Relaxed structures: Cmcm SrSn(010) on P63/mmc Ti2AlC(0001)

2 cells of SrSn(010) on 6 of Ti2AlC(0001), with [100] along [1-100]; the film is strained by +4.2% and +1.7% in the plane and −1.1% along its normal. The learned potential PET-MAD placed the film on the substrate, for up to three pairs of terminations. DFT then relaxed up to 6 Å on each side of the interface, with the rest of the substrate held and the rest of the film rigid, and the same atoms of each slab alone.

The interface (12 Al, 12 C, 8 Sn, 8 Sr and 24 Ti atoms), relaxed in r2SCAN+rVV10:
64
Lattice="0 5.2862 0 -9.156 0 0 0 0 35.84" pbc="T T F"
Al -9.15 1.76 6.583
Al -6.098 1.76 6.583
Al -3.046 1.76 6.583
Al -7.624 4.403 6.583
Al -4.572 4.403 6.583
Al -1.52 4.403 6.583
Ti -7.629 0.881 8.816
Ti -4.577 0.881 8.816
Ti -1.525 0.881 8.816
Ti -9.155 3.524 8.816
Ti -6.103 3.524 8.816
Ti -3.051 3.524 8.816
C -7.629 2.642 9.979
C -4.577 2.642 9.979
C -1.525 2.642 9.979
C -9.155 5.285 9.979
C -6.103 5.285 9.979
C -3.051 5.285 9.979
Ti -9.155 1.762 11.125
Ti -6.103 1.762 11.125
Ti -3.051 1.762 11.125
Ti -7.629 4.405 11.125
Ti -4.577 4.405 11.125
Ti -1.525 4.405 11.125
Al -7.63 0.881 13.374
Al -4.578 0.881 13.374
Al -1.526 0.881 13.374
Al -6.104 3.524 13.374
Al -3.052 3.524 13.374
Al 0 3.524 13.374
Ti -6.101 1.765 15.635
Ti -3.052 1.772 15.633
Ti -0.003 1.765 15.635
Ti -7.63 4.388 15.639
Ti -4.577 4.412 15.645
Ti -1.528 4.412 15.645
C -3.052 0.021 16.813
C -7.63 2.622 16.795
C -4.574 2.652 16.808
C -1.53 2.651 16.807
C -6.097 5.28 16.805
C -0.007 5.279 16.804
Ti -7.63 0.841 17.885
Ti -4.575 0.901 17.938
Ti -1.529 0.899 17.935
Ti -9.151 3.505 17.928
Ti -6.109 3.506 17.928
Ti -3.052 3.55 17.902
Sn -5.293 4.782 20.494
Sn -0.767 4.777 20.495
Sr -7.608 2.188 20.745
Sr -3.028 2.103 20.765
Sn -7.604 4.824 22.838
Sn -3.027 4.774 22.817
Sr -5.33 2.165 23.607
Sr -0.725 2.166 23.608
Sr -7.604 4.804 26.285
Sr -3.026 4.804 26.285
Sn -5.314 2.161 26.974
Sn -0.736 2.161 26.974
Sn -7.604 2.164 28.926
Sn -3.026 2.164 28.926
Sr -5.313 4.81 29.385
Sr -0.735 4.81 29.385

The strained slab of Cmcm SrSn(010) alone (8 Sn and 8 Sr atoms), relaxed in r2SCAN+rVV10:
16
Lattice="0 5.2862 0 -9.156 0 0 0 0 22.4" pbc="T T F"
Sr -7.606 2.213 6.748
Sr -3.028 2.211 6.747
Sn -5.317 4.852 7.205
Sn -0.742 4.853 7.202
Sn -7.607 4.852 9.152
Sn -3.03 4.853 9.154
Sr -5.319 2.211 9.849
Sr -0.74 2.219 9.848
Sr -7.609 4.854 12.553
Sr -3.031 4.854 12.553
Sn -5.318 2.21 13.242
Sn -0.74 2.21 13.242
Sn -7.609 2.213 15.194
Sn -3.031 2.213 15.194
Sr -5.317 4.86 15.652
Sr -0.74 4.86 15.652

The interface (12 Al, 12 C, 8 Sn, 8 Sr and 24 Ti atoms), relaxed in r2SCAN+rVV10:
64
Lattice="0 5.2862 0 -9.156 0 0 0 0 35.84" pbc="T T F"
Ti -6.103 1.76 6.588
Ti -3.051 1.76 6.588
Ti 0.001 1.76 6.588
Ti -7.629 4.403 6.588
Ti -4.577 4.403 6.588
Ti -1.525 4.403 6.588
C -7.628 2.64 7.739
C -4.576 2.64 7.739
C -1.524 2.64 7.739
C -9.154 5.283 7.739
C -6.102 5.283 7.739
C -3.05 5.283 7.739
Ti -7.627 0.878 8.887
Ti -4.575 0.878 8.887
Ti -1.523 0.878 8.887
Ti -9.153 3.522 8.887
Ti -6.101 3.522 8.887
Ti -3.049 3.522 8.887
Al -6.104 1.762 11.145
Al -3.052 1.762 11.145
Al 0 1.762 11.145
Al -7.63 4.405 11.145
Al -4.578 4.405 11.145
Al -1.526 4.405 11.145
Ti -7.629 0.874 13.401
Ti -4.57 0.884 13.422
Ti -1.533 0.884 13.422
Ti -6.1 3.518 13.412
Ti -3.051 3.522 13.428
Ti -0.003 3.518 13.412
C -9.15 0 14.54
C -6.109 0 14.54
C -7.629 2.634 14.538
C -3.051 0.005 14.569
C -4.57 2.641 14.563
C -1.533 2.641 14.563
Ti -9.151 1.757 15.701
Ti -6.108 1.757 15.702
Ti -7.63 4.397 15.716
Ti -4.594 4.414 15.712
Ti -1.508 4.413 15.712
Ti -3.051 1.764 15.769
Al -7.629 0.845 17.823
Al -3.052 3.737 17.875
Al -4.696 0.815 17.993
Al -1.403 0.811 17.99
Al -6.045 3.468 17.969
Al -0.057 3.465 17.973
Sr -7.619 2.142 20.645
Sr -3.038 2.065 20.643
Sn -5.34 4.728 20.765
Sn -0.739 4.729 20.773
Sn -3.04 4.733 22.83
Sn -7.617 4.801 22.896
Sr -5.346 2.131 23.611
Sr -0.733 2.131 23.612
Sr -7.618 4.768 26.283
Sr -3.04 4.768 26.283
Sn -5.328 2.124 26.972
Sn -0.75 2.124 26.972
Sn -7.618 2.128 28.923
Sn -3.04 2.128 28.923
Sr -5.327 4.774 29.382
Sr -0.749 4.774 29.382
